Relaxed structures from a DFT study of interstitial Cu at the As core of the 90° Shockley partial in GaAs (F-43m)

They can include metastable forms and reference structures, such as a clean host or a free molecule. Learned potentials proposed many of the starting structures, and made any amorphous part.

The defect in the dipole's cell (As288CuGa288, charge -1), relaxed in r2SCAN:
577
Lattice="19.6274 -19.6999 0.0151 21.968 19.6999 -0.0305 0 0 16.0337" pbc="T T T"
As 20.45 -16.826 0.041
Ga 22.735 -15.996 0.03
As 15.687 -13.534 0.027
As 22.633 -13.538 0.017
Ga 18.008 -12.712 0.024
Ga 24.913 -12.679 0.004
As 10.98 -10.255 0.027
As 17.97 -10.25 0.016
Ga 13.315 -9.417 0.005
Ga 20.289 -9.436 0.01
As 20.318 -6.976 0.006
Ga 22.634 -6.155 -0.002
Ga 29.511 -6.202 0.004
Ga 8.595 -6.115 0.024
Ga 15.699 -6.139 0.004
As 36.237 -3.79 0.001
As 8.505 -3.659 0.027
Ga 3.821 -2.871 0.036
Ga 18.179 -2.866 -0.002
As 18.523 -0.421 -0.003
As 38.267 -0.436 0.007
As 35.467 2.813 0.027
As 21.134 2.876 -0.011
Ga 30.566 3.591 0.028
Ga 37.775 3.705 0.017
Ga 16.64 3.759 -0.007
As 30.607 6.086 0.004
As 16.71 6.194 -0.005
As 23.578 6.165 -0.009
Ga 19.002 7.002 -0.007
Ga 25.907 6.978 -0.003
Ga 32.946 6.954 0.003
As 19.02 9.447 0
As 25.945 9.438 -0.002
Ga 14.432 10.213 0.009
Ga 21.32 10.266 -0.003
Ga 28.27 10.265 0.008
As 14.408 12.649 0.042
As 21.284 12.717 0.004
As 28.246 12.727 -0.001
Ga 16.694 13.474 -0.005
Ga 23.587 13.54 0.001
As 23.486 15.993 0.006
Ga 18.863 16.798 0.005
As 3.497 -0.418 0.115
Ga 1.173 0.419 0.082
Ga 7.916 0.396 0.068
Ga 31.894 -3.026 0.169
Ga 13.886 0.622 0.269
As 32.489 -0.656 0.744
Ga 11.645 0.611 1.307
As 34.746 -0.62 1.833
Ga 12.177 -6.05 1.949
As 12.239 -3.568 1.857
As 28.753 -0.476 1.9
Ga 24.303 0.425 1.927
As 10.972 2.932 1.897
Ga 8.707 7.009 1.944
As 16.994 -16.821 2.044
Ga 19.296 -15.988 2.041
As 19.175 -13.535 2.026
As 26.051 -13.508 1.993
Ga 14.475 -12.748 2.028
Ga 21.48 -12.717 2.018
As 14.466 -10.264 2.017
As 21.44 -10.261 2.011
As 28.307 -10.261 1.984
Ga 30.617 -9.511 1.992
Ga 9.818 -9.389 2.033
Ga 16.8 -9.434 2.021
Ga 23.741 -9.435 2.006
As 30.606 -7.087 1.994
As 16.835 -6.965 2.022
As 23.764 -6.983 2
As 9.829 -6.898 2.022
Ga 19.17 -6.153 2.011
Ga 26.069 -6.177 1.99
As 5.032 -3.673 2.046
As 19.292 -3.692 2.013
As 26.156 -3.72 1.979
Ga 35.123 -3.042 2.03
Ga 21.626 -2.858 1.993
Ga 28.463 -2.936 1.983
Ga 14.68 -2.807 1.981
As 21.951 -0.409 1.98
Ga 17.493 0.417 2.027
Ga 39.295 0.423 2.028
As 4.249 2.868 2.018
As 17.712 2.875 1.998
As 24.628 2.871 1.974
Ga 34.164 3.563 2.01
Ga 20.013 3.707 1.998
Ga 27.003 3.665 1.982
Ga 6.5 3.752 1.97
Ga 13.214 3.822 1.966
As 27.087 6.135 1.989
As 34.104 6.068 2.001
As 13.273 6.24 1.995
As 20.123 6.163 2
Ga 29.438 6.939 2.017
Ga 15.575 6.991 2.001
Ga 22.432 6.99 1.999
As 15.581 9.424 2.012
As 22.47 9.446 2.004
As 29.464 9.428 2.004
Ga 17.869 10.251 2.008
Ga 24.785 10.271 2.004
As 17.829 12.696 2.017
As 24.763 12.73 2.008
Ga 20.116 13.526 2.009
Ga 27.08 13.567 2.011
As 20.008 15.977 2.013
Ga 22.288 16.814 2.006
As 21.983 19.272 2.02
Ga 32.897 -6.318 2.094
Ga 7.351 -2.794 2.077
As 15.207 -0.397 2.059
Ga 4.677 0.422 2.099
As 31.7 2.765 2.077
As 32.869 -3.897 2.19
As 7.055 -0.34 2.22
Ga 31.007 0.384 2.352
As 11.757 -0.361 3.636
Ga 11.192 -2.75 3.919
Ga 27.648 0.38 3.891
Ga 9.863 3.799 3.929
As 9.85 6.229 3.94
As 20.447 -16.829 4.043
Ga 22.737 -16 4.038
As 15.678 -13.546 4.029
As 22.621 -13.549 4.023
Ga 18.001 -12.722 4.027
Ga 24.911 -12.727 4.011
As 10.982 -10.262 4.029
As 17.969 -10.262 4.02
As 24.863 -10.281 4.007
Ga 27.158 -9.484 3.993
Ga 13.306 -9.388 4.012
Ga 20.287 -9.444 4.014
As 27.151 -7.051 3.994
As 20.32 -6.986 4.008
As 13.322 -6.899 3.988
Ga 29.461 -6.341 3.994
Ga 22.631 -6.158 4
Ga 15.677 -6.108 4.024
Ga 8.675 -6.004 4.035
As 29.45 -3.928 3.968
As 22.743 -3.701 3.99
As 15.771 -3.642 4.031
As 8.704 -3.498 4.042
Ga 3.787 -2.878 4.037
Ga 25.055 -2.879 3.976
Ga 18.151 -2.847 4.015
As 3.452 -0.424 4.041
As 25.336 -0.427 3.957
As 38.101 -0.432 3.969
Ga 1.129 0.414 4.038
Ga 14.053 0.399 4.047
Ga 20.855 0.423 4.016
Ga 35.722 0.4 3.989
As 28.146 2.815 3.999
As 35.418 2.85 4.009
As 14.285 2.873 3.955
As 21.147 2.875 3.995
As 7.581 2.994 3.998
Ga 16.578 3.691 3.997
Ga 23.48 3.703 3.983
Ga 37.755 3.693 4.003
As 16.679 6.146 4.007
As 30.594 6.105 4.046
As 23.594 6.164 3.994
Ga 32.944 6.944 4.01
Ga 12.139 7.016 3.997
Ga 18.976 6.974 4.005
Ga 25.926 6.985 3.993
As 12.13 9.439 4
As 19.004 9.427 4.013
As 25.971 9.454 4
Ga 14.441 10.192 4.027
Ga 21.304 10.257 4.009
Ga 28.302 10.296 4.005
As 21.267 12.71 4.015
As 28.31 12.78 4.005
Ga 16.683 13.497 4.032
Ga 23.569 13.533 4.009
As 23.458 15.986 4.012
Ga 18.844 16.813 4.013
As 36.222 -3.757 4.073
As 18.51 -0.403 4.072
Ga 30.564 3.623 4.071
As 14.423 12.614 4.063
Ga 31.671 -3.061 4.17
Ga 8.086 0.608 4.303
As 31.13 -0.653 4.591
Ga 10.32 0.602 5.337
As 28.862 -0.647 5.739
Ga 28.399 -3.047 5.95
As 10.948 2.925 5.911
As 16.961 -16.828 6.044
Ga 19.272 -16.004 6.042
As 19.161 -13.546 6.034
As 26.046 -13.51 6.028
Ga 14.513 -12.704 6.033
Ga 21.468 -12.73 6.028
As 21.426 -10.273 6.021
As 28.305 -10.268 5.996
As 14.486 -10.235 6.013
Ga 23.727 -9.451 6.008
Ga 30.608 -9.489 6.017
Ga 9.821 -9.396 6.034
Ga 16.816 -9.425 6.022
As 30.594 -7.066 6.021
As 16.85 -6.965 6.013
As 23.742 -7.001 6.006
As 9.829 -6.904 6.035
Ga 19.182 -6.153 6.012
Ga 26.047 -6.213 5.998
Ga 12.175 -6.052 6.013
As 26.099 -3.765 5.985
As 5.006 -3.703 6.027
As 19.307 -3.697 6.005
As 12.228 -3.565 6.01
Ga 21.641 -2.866 6
Ga 7.31 -2.814 6.024
As 21.972 -0.419 6.007
As 34.75 -0.437 6.021
Ga 24.289 0.43 5.979
Ga 39.228 0.409 6.009
As 4.24 2.872 6.029
As 17.691 2.869 6.007
As 24.611 2.877 5.993
Ga 13.235 3.72 5.97
Ga 20.007 3.693 5.996
Ga 26.969 3.689 5.972
Ga 34.243 3.687 6.048
Ga 6.503 3.751 6.027
As 13.259 6.168 5.988
As 20.12 6.152 6.005
As 27.078 6.152 6.002
As 34.158 6.152 6.014
Ga 8.71 6.996 5.961
Ga 15.555 6.969 6.014
Ga 22.432 6.979 5.998
Ga 29.421 6.972 6.029
As 15.572 9.41 6.035
As 22.468 9.436 6.007
As 29.458 9.448 6.018
Ga 17.86 10.247 6.019
Ga 24.783 10.257 6.003
As 17.823 12.695 6.036
As 24.753 12.714 6.007
Ga 20.106 13.54 6.018
Ga 27.068 13.544 6.002
As 19.999 15.994 6.024
Ga 22.282 16.826 6.015
As 21.969 19.284 6.007
Ga 32.891 -6.289 6.064
As 32.84 -3.87 6.116
Ga 35.04 -2.896 6.053
Ga 14.637 -2.778 6.059
As 6.762 -0.404 6.103
Ga 4.484 0.409 6.072
Ga 17.317 0.424 6.069
As 31.899 2.842 6.068
As 14.926 -0.328 6.199
Ga 32.427 0.439 6.286
As 10.207 -0.388 7.643
Ga 10.816 -2.775 7.919
As 25.474 -0.432 7.923
Ga 27.87 0.377 7.858
Ga 9.877 3.773 7.929
As 20.436 -16.831 8.047
Ga 22.724 -16.004 8.041
As 15.685 -13.537 8.041
As 22.621 -13.549 8.032
Ga 18.003 -12.714 8.041
Ga 24.901 -12.694 8.02
As 10.983 -10.257 8.043
As 17.969 -10.252 8.032
As 24.863 -10.255 8.016
Ga 27.163 -9.466 7.999
Ga 13.318 -9.416 8.022
Ga 20.287 -9.438 8.026
As 20.317 -6.978 8.022
As 27.161 -7.03 8.006
As 13.354 -6.943 7.996
Ga 29.46 -6.264 8.018
Ga 22.633 -6.158 8.014
Ga 8.597 -6.116 8.04
Ga 15.702 -6.138 8.02
As 29.463 -3.839 7.987
As 8.507 -3.661 8.043
As 15.827 -3.682 8.013
As 22.748 -3.697 8.009
Ga 3.815 -2.868 8.044
Ga 18.185 -2.866 8.014
Ga 25.067 -2.875 7.993
As 18.527 -0.422 8.013
As 38.164 -0.426 8.035
Ga 20.847 0.422 7.994
As 28.157 2.828 7.958
As 35.447 2.814 8.03
As 7.636 2.877 8.007
As 21.133 2.872 8.004
As 14.361 3.004 8.007
Ga 30.54 3.612 7.992
Ga 23.463 3.707 7.993
Ga 37.752 3.697 8.028
Ga 16.64 3.759 8.013
As 30.604 6.101 8.027
As 9.844 6.206 7.961
As 16.71 6.193 8.018
As 23.58 6.162 8.006
Ga 12.14 6.988 7.989
Ga 19.002 7.002 8.01
Ga 25.909 6.976 8.004
Ga 32.953 6.951 8.022
As 12.133 9.418 7.997
As 19.02 9.448 8.019
As 25.947 9.437 8.012
Ga 14.426 10.229 8.035
Ga 21.318 10.271 8.011
Ga 28.271 10.264 8.02
As 21.28 12.723 8.016
As 28.248 12.726 8.015
Ga 16.661 13.532 8.028
Ga 23.582 13.544 8.012
As 23.479 15.997 8.012
Ga 18.821 16.82 8.025
As 36.181 -3.722 8.059
Ga 31.719 -3.02 8.1
As 3.467 -0.418 8.11
Ga 35.801 0.331 8.128
Ga 1.127 0.411 8.061
Ga 7.918 0.396 8.082
As 14.39 12.667 8.072
Ga 13.886 0.623 8.287
As 32.273 -0.716 8.351
Ga 11.645 0.613 9.325
As 12.24 -3.568 9.874
Ga 24.316 0.418 9.941
As 10.973 2.934 9.916
As 19.174 -13.538 10.041
As 26.05 -13.508 10.008
Ga 14.495 -12.733 10.048
Ga 21.477 -12.721 10.035
As 14.474 -10.253 10.035
As 21.435 -10.265 10.028
As 28.309 -10.256 10
Ga 30.619 -9.495 10.013
Ga 9.822 -9.389 10.048
Ga 16.808 -9.428 10.038
Ga 23.735 -9.442 10.024
As 30.608 -7.07 10.012
As 16.839 -6.96 10.039
As 23.753 -6.991 10.02
As 9.83 -6.898 10.039
Ga 19.175 -6.15 10.029
Ga 26.057 -6.191 10.01
Ga 12.179 -6.049 9.965
As 19.298 -3.69 10.031
As 26.132 -3.736 10.006
Ga 28.438 -2.976 9.994
Ga 21.634 -2.859 10.012
Ga 14.681 -2.807 9.997
As 28.701 -0.515 9.956
As 21.959 -0.41 9.997
Ga 30.98 0.313 10.001
Ga 17.494 0.415 10.042
Ga 39.299 0.414 10.025
As 31.772 2.819 10.04
As 4.244 2.869 10.029
As 17.714 2.872 10.015
As 24.617 2.868 9.988
Ga 20.015 3.705 10.012
Ga 26.981 3.668 9.979
Ga 6.497 3.752 9.985
Ga 13.214 3.825 9.984
As 27.084 6.138 10.004
As 34.129 6.085 10.023
As 13.272 6.244 10.014
As 20.125 6.16 10.013
Ga 8.708 7.013 9.962
Ga 15.574 6.998 10.02
Ga 22.433 6.991 10.011
Ga 29.428 6.955 10.024
As 15.579 9.434 10.032
As 22.471 9.448 10.016
As 29.463 9.438 10.024
Ga 17.866 10.263 10.02
Ga 24.785 10.274 10.016
As 17.824 12.709 10.022
As 24.762 12.733 10.019
Ga 20.112 13.536 10.019
Ga 27.079 13.569 10.024
As 20.004 15.983 10.015
Ga 22.284 16.816 10.013
As 21.988 19.272 10.02
As 16.987 -16.826 10.054
Ga 19.285 -15.994 10.051
Ga 32.88 -6.219 10.103
As 32.848 -3.785 10.133
As 5.03 -3.671 10.056
Ga 7.349 -2.793 10.09
Ga 35.089 -2.8 10.07
As 15.207 -0.398 10.075
As 34.64 -0.411 10.131
Ga 4.663 0.421 10.097
Ga 34.258 3.588 10.051
As 7.045 -0.339 10.229
As 11.756 -0.361 11.652
Ga 11.191 -2.749 11.934
Ga 27.64 0.389 11.929
Ga 35.983 0.377 11.942
Ga 9.861 3.804 11.945
As 15.7 -13.532 12.049
As 22.623 -13.547 12.039
Ga 18.015 -12.711 12.045
Ga 24.913 -12.725 12.027
As 17.977 -10.253 12.038
As 24.866 -10.278 12.024
Ga 27.162 -9.479 12.009
Ga 13.312 -9.383 12.031
Ga 20.293 -9.438 12.033
As 20.323 -6.981 12.029
As 27.155 -7.046 12.014
As 13.324 -6.895 12.006
Ga 29.464 -6.326 12.013
Ga 22.634 -6.155 12.022
Ga 15.68 -6.106 12.041
As 29.45 -3.909 11.999
As 22.746 -3.699 12.016
As 36.237 -3.734 12.031
As 15.773 -3.64 12.048
Ga 3.788 -2.878 12.049
Ga 25.06 -2.881 12.009
Ga 18.153 -2.847 12.032
As 25.331 -0.424 11.988
Ga 1.144 0.417 12.038
Ga 20.855 0.423 12.03
As 28.114 2.832 12.009
As 14.285 2.872 11.971
As 21.146 2.875 12.012
As 7.579 2.997 12.014
Ga 16.578 3.69 12.013
Ga 23.476 3.706 12
Ga 30.482 3.724 11.989
Ga 37.781 3.709 12.028
As 16.681 6.145 12.02
As 9.851 6.235 11.958
As 23.592 6.167 12.009
Ga 12.14 7.025 12.015
Ga 18.978 6.973 12.016
Ga 25.921 6.991 12.007
Ga 32.986 6.955 12.031
As 19.007 9.425 12.018
As 12.133 9.451 12.018
As 25.968 9.459 12.015
Ga 14.436 10.228 12.037
Ga 21.306 10.257 12.02
Ga 28.299 10.302 12.024
As 21.271 12.71 12.022
As 28.307 12.785 12.021
Ga 16.689 13.524 12.032
Ga 23.571 13.534 12.021
As 23.46 15.987 12.02
Ga 18.874 16.817 12.033
As 20.444 -16.827 12.056
Ga 22.734 -16 12.051
As 10.987 -10.255 12.05
Ga 8.674 -6.002 12.05
As 8.702 -3.495 12.056
As 3.462 -0.423 12.05
As 18.511 -0.403 12.087
As 38.3 -0.427 12.075
Ga 14.053 0.398 12.062
Cu 31.49 1.462 12.053
As 35.484 2.831 12.055
As 30.61 6.157 12.072
As 14.418 12.66 12.06
Ga 31.685 -3.067 12.16
Ga 8.079 0.609 12.314
As 31.151 -0.691 12.913
Ga 10.316 0.602 13.35
As 28.822 -0.625 13.807
As 10.945 2.925 13.925
As 26.049 -13.504 14.046
Ga 14.522 -12.702 14.048
Ga 21.479 -12.722 14.047
As 21.435 -10.266 14.039
As 28.313 -10.257 14.013
As 14.488 -10.234 14.032
Ga 30.614 -9.474 14.037
Ga 16.818 -9.423 14.039
Ga 23.735 -9.444 14.027
As 16.85 -6.963 14.031
As 23.751 -6.995 14.027
As 30.611 -7.044 14.038
Ga 19.182 -6.152 14.031
Ga 26.056 -6.207 14.021
Ga 12.174 -6.051 14.03
As 26.117 -3.762 14.019
As 5.003 -3.7 14.045
As 19.304 -3.696 14.024
As 12.226 -3.564 14.027
Ga 28.417 -3.032 13.994
Ga 21.637 -2.865 14.021
Ga 35.116 -2.92 14.036
Ga 7.309 -2.813 14.04
As 34.9 -0.46 13.97
As 21.961 -0.416 14.026
Ga 24.273 0.437 14
As 4.239 2.875 14.045
As 17.692 2.869 14.023
As 24.607 2.882 14.011
Ga 13.234 3.718 13.985
Ga 20.007 3.694 14.014
Ga 26.961 3.705 14.005
Ga 34.303 3.681 14.047
Ga 6.503 3.755 14.043
As 34.168 6.147 14.043
As 13.26 6.167 14.002
As 20.119 6.154 14.019
As 27.071 6.163 14.019
Ga 8.713 7.004 13.979
Ga 15.554 6.973 14.023
Ga 22.431 6.98 14.015
As 15.573 9.415 14.036
As 22.467 9.437 14.022
As 29.457 9.453 14.036
Ga 17.867 10.238 14.024
Ga 24.781 10.258 14.022
As 17.838 12.682 14.023
As 24.752 12.716 14.023
Ga 20.122 13.528 14.034
Ga 27.066 13.547 14.02
As 20.025 15.978 14.036
Ga 22.305 16.821 14.037
As 16.99 -16.823 14.073
Ga 19.291 -15.993 14.066
As 19.175 -13.537 14.054
Ga 9.82 -9.391 14.054
As 9.828 -6.901 14.052
Ga 32.908 -6.264 14.083
As 32.886 -3.828 14.128
Ga 14.636 -2.778 14.075
As 6.762 -0.403 14.12
Ga 4.483 0.412 14.09
Ga 17.316 0.424 14.085
Ga 39.387 0.43 14.054
As 31.978 2.766 14.131
Ga 29.412 6.978 14.068
As 22.077 19.285 14.056
As 14.926 -0.328 14.214
Ga 32.664 0.365 14.528
As 10.205 -0.388 15.658
Ga 10.815 -2.774 15.936
As 25.454 -0.423 15.944
Ga 27.832 0.404 15.896
Ga 9.876 3.771 15.945
As 24.882 -10.235 16.033
Ga 27.186 -9.437 16.018
As 27.204 -6.99 16.024
As 13.351 -6.944 16.013
As 15.823 -3.683 16.03
As 22.748 -3.695 16.027
As 29.572 -3.746 16.025
Ga 25.065 -2.869 16.014
Ga 20.84 0.427 16.013
Ga 35.956 0.362 15.975
As 28.162 2.843 15.974
As 7.634 2.877 16.024
As 14.36 3.003 16.022
Ga 23.465 3.71 16.017
As 9.844 6.205 15.977
Ga 12.141 6.983 16.003
As 12.136 9.413 16.01
